Relaxed structures from a DFT study of the reaction Hf-N + NH3 → Hf-NH2 + H-N of one molecule with one Hf-N bond in amorphous Hf2Si2O5N2

They can include metastable forms, forms that only their symmetry keeps from distorting, and reference structures, such as a clean host or a free molecule. Many lattices were held, and may come from another functional. Learned potentials proposed many of the starting structures, and made any amorphous part.

A cell of the film after the reaction (3 H, 20 Hf, 21 N, 50 O and 20 Si atoms), relaxed in r2SCAN+rVV10:
114
Lattice="11.173 -0.1768 -0.0694 -0.1798 10.9036 -0.0753 -0.0705 -0.0753 11.4822" pbc="T T T"
Si 7.196 10.269 0.017
O 7.724 0.935 0.176
O 3.4 8.701 0.295
O 9.653 6.236 0.424
O 4.952 5.09 0.458
N 5.827 7.551 0.752
Hf 9.827 8.369 0.785
O 0.734 4.661 0.881
N 6.66 3.373 1.021
O 4.269 0.257 1.083
Hf 3.841 6.721 1.102
O 10.296 10.277 1.084
Si 7.52 2.002 1.416
O 1.35 1.496 1.626
O 6.921 9.917 1.658
Si 6.755 8.267 1.918
O 9.031 2.227 1.992
Si 0.381 0.288 2.138
O 3.211 4.941 2.125
O 0.095 7.609 2.051
Hf 10.571 5.477 2.201
O 8.318 7.766 2.157
Hf 1.869 3.491 2.268
O 3.601 2.407 2.42
Hf 5.037 3.905 2.406
O 6.649 1.4 2.677
Hf 3.19 0.457 2.751
O 8.767 5.135 2.801
N 3.218 7.594 2.875
N 1.258 10.143 2.858
O 5.774 5.608 3.103
N 11.054 3.633 3.184
Si 9.98 2.341 3.273
O 10.783 0.848 3.38
N 6.199 8.259 3.536
Hf 1.369 8.093 3.59
Hf 7.504 6.258 3.74
N 4.305 10.031 3.701
Hf 6.357 10.698 3.702
Si 4.473 8.268 3.759
O 5.257 3.304 4.339
O 2.222 3.694 4.303
N 0.275 6.469 4.556
O 10.663 8.789 4.582
O 8.282 -0.157 4.67
O 9.26 2.33 4.737
N 2.607 0.894 4.85
Hf 0.524 10.741 4.945
O 8.922 6.782 5.142
H 7.882 4.139 5.302
Hf 0.213 4.441 5.329
O 4.138 7.863 5.327
H 6.701 7.882 5.262
Si 2.267 2.443 5.36
Si 10.387 7.4 5.405
O 1.88 9.264 5.399
N 7.217 4.911 5.482
O 5.732 0.639 5.619
Si 9.02 0.92 5.636
Si 5.705 4.087 5.636
Hf 3.671 10.187 5.688
O 0.751 2.555 5.926
O 4.46 5.215 6.125
N 6.869 7.57 6.235
N 10.415 0.254 6.311
O 3.215 2.934 6.577
O 1.808 5.243 6.604
H 7.269 8.417 6.643
O 7.998 1.458 6.757
Si 6.38 1.454 6.908
Si 3.202 4.486 6.944
N 10.203 4.748 6.907
O 5.078 9.294 6.937
N 5.84 3.083 7.027
Hf 5.025 7.222 7.083
Hf 8.305 6.044 7.152
N 10.256 7.513 7.172
O 3.51 0.137 7.61
Si 10.699 0.402 7.975
O 6.143 5.666 8.013
Hf 0.542 6.201 7.951
O 6.136 0.741 8.337
O 7.963 4.095 8.307
Si 6.332 4.053 8.356
O 1.095 0.264 8.46
O 3.443 4.626 8.528
O 1.87 7.612 8.495
O 10.436 1.843 8.598
O 7.656 7.709 8.577
Hf 4.866 10.097 8.697
O 9.586 10.234 8.653
Hf 9.967 3.667 8.777
Si 2.607 0.555 8.907
O 4.851 7.906 9.024
Hf 9.495 8.353 8.995
O 3.136 2.03 9.276
O 9.368 6.082 9.298
N 0.545 4.876 9.498
Si 3.71 3.486 9.696
N 5.473 3.615 9.803
N 3.026 10.288 9.943
Hf 6.427 7.671 10.307
Hf 1.843 8.243 10.325
O -0.193 8.412 10.581
O 9.217 3.812 10.675
Si 8.879 5.364 10.698
N 5.658 9.838 10.668
O 7.207 5.537 10.763
O 2.698 3.831 10.929
Si 1.465 4.977 10.919
N 8.137 8.885 10.96
N 2.205 6.47 11.204
Si 6.131 4.291 11.252
Si 4.042 10.018 11.336

A cell of the film after the gas was taken out (20 Hf, 20 N, 50 O and 20 Si atoms), relaxed in r2SCAN+rVV10:
110
Lattice="11.173 -0.1768 -0.0694 -0.1798 10.9036 -0.0753 -0.0705 -0.0753 11.4822" pbc="T T T"
Si 7.265 10.232 -0.041
O 7.775 0.909 0.148
O 3.415 8.656 0.185
O 4.929 5.057 0.442
O 9.644 6.173 0.485
N 5.878 7.564 0.666
Hf 9.917 8.303 0.701
O 0.744 4.728 0.881
O 4.253 0.2 1.003
N 6.656 3.343 1.011
O 10.402 10.209 0.997
Hf 3.897 6.723 1.081
Si 7.493 1.956 1.394
O 1.4 1.468 1.606
O 6.972 9.892 1.594
Si 6.824 8.241 1.865
O 8.981 2.207 2.019
O 0.16 7.604 2.016
Si 0.432 0.247 2.099
O 3.232 4.961 2.128
O 8.411 7.827 2.076
Hf 1.9 3.501 2.198
Hf 10.531 5.505 2.325
O 3.652 2.41 2.398
Hf 5.067 3.942 2.416
O 6.586 1.344 2.621
Hf 3.243 0.448 2.707
N 3.243 7.616 2.844
N 1.301 10.127 2.86
O 5.812 5.707 2.955
N 11.082 3.607 3.102
O 8.789 5.226 3.08
Si 10.016 2.315 3.219
O 10.791 0.814 3.313
N 6.252 8.274 3.497
Hf 1.379 8.1 3.578
N 4.354 10.013 3.681
Hf 6.409 10.656 3.673
Si 4.519 8.244 3.751
Hf 7.405 6.36 3.914
O 2.228 3.663 4.25
O 5.342 3.499 4.365
N 0.121 6.434 4.546
O 8.332 0.005 4.592
O 10.716 8.811 4.569
N 2.676 0.854 4.796
O 9.442 2.42 4.756
Hf 0.56 10.78 4.944
Si 2.298 2.398 5.27
Hf 0.064 4.301 5.304
O 4.135 7.844 5.316
O 8.749 7.141 5.358
Si 10.354 7.461 5.419
O 1.908 9.282 5.411
O 5.767 0.651 5.606
Si 9.061 1.006 5.631
Si 5.664 4.321 5.686
N 6.88 5.483 5.706
Hf 3.73 10.15 5.651
O 0.749 2.415 5.774
O 4.235 5.224 6.204
N 10.388 0.232 6.317
O 3.178 2.808 6.567
O 1.657 5.002 6.565
O 8.014 1.632 6.684
Si 6.39 1.579 6.84
N 10.143 4.787 6.931
N 5.815 3.21 7.003
Si 3.082 4.339 6.971
O 5.125 9.089 6.982
Hf 8.273 6.074 7.178
N 10.463 7.557 7.19
Hf 4.441 7.154 7.312
O 3.638 0.148 7.552
Hf 0.562 6.15 7.859
Si 10.755 0.427 7.956
O 2.43 7.288 8.111
O 5.867 5.794 8.223
O 1.179 0.268 8.319
O 6.202 0.832 8.266
O 7.859 4.232 8.324
O 7.672 7.787 8.284
Si 6.219 4.158 8.381
O 10.527 1.907 8.525
O 3.308 4.509 8.55
Hf 5.014 10.14 8.63
O 9.701 10.286 8.734
Si 2.681 0.506 8.83
Hf 9.903 3.686 8.775
Hf 9.537 8.378 8.926
O 4.745 7.939 9.182
O 3.157 1.957 9.311
O 9.249 6.171 9.379
N 0.473 4.941 9.495
Si 3.664 3.424 9.741
N 5.42 3.584 9.813
N 3.114 10.217 9.82
Hf 2.1 8.098 10.068
Hf 6.461 7.593 10.212
O 0.033 8.299 10.352
N 5.727 9.84 10.606
O 9.184 3.801 10.657
Si 8.85 5.357 10.741
O 7.18 5.493 10.791
Si 1.438 4.977 10.908
N 8.202 8.833 10.854
O 2.612 3.754 10.951
N 2.33 6.408 11.078
Si 4.091 9.973 11.248
Si 6.105 4.249 11.25
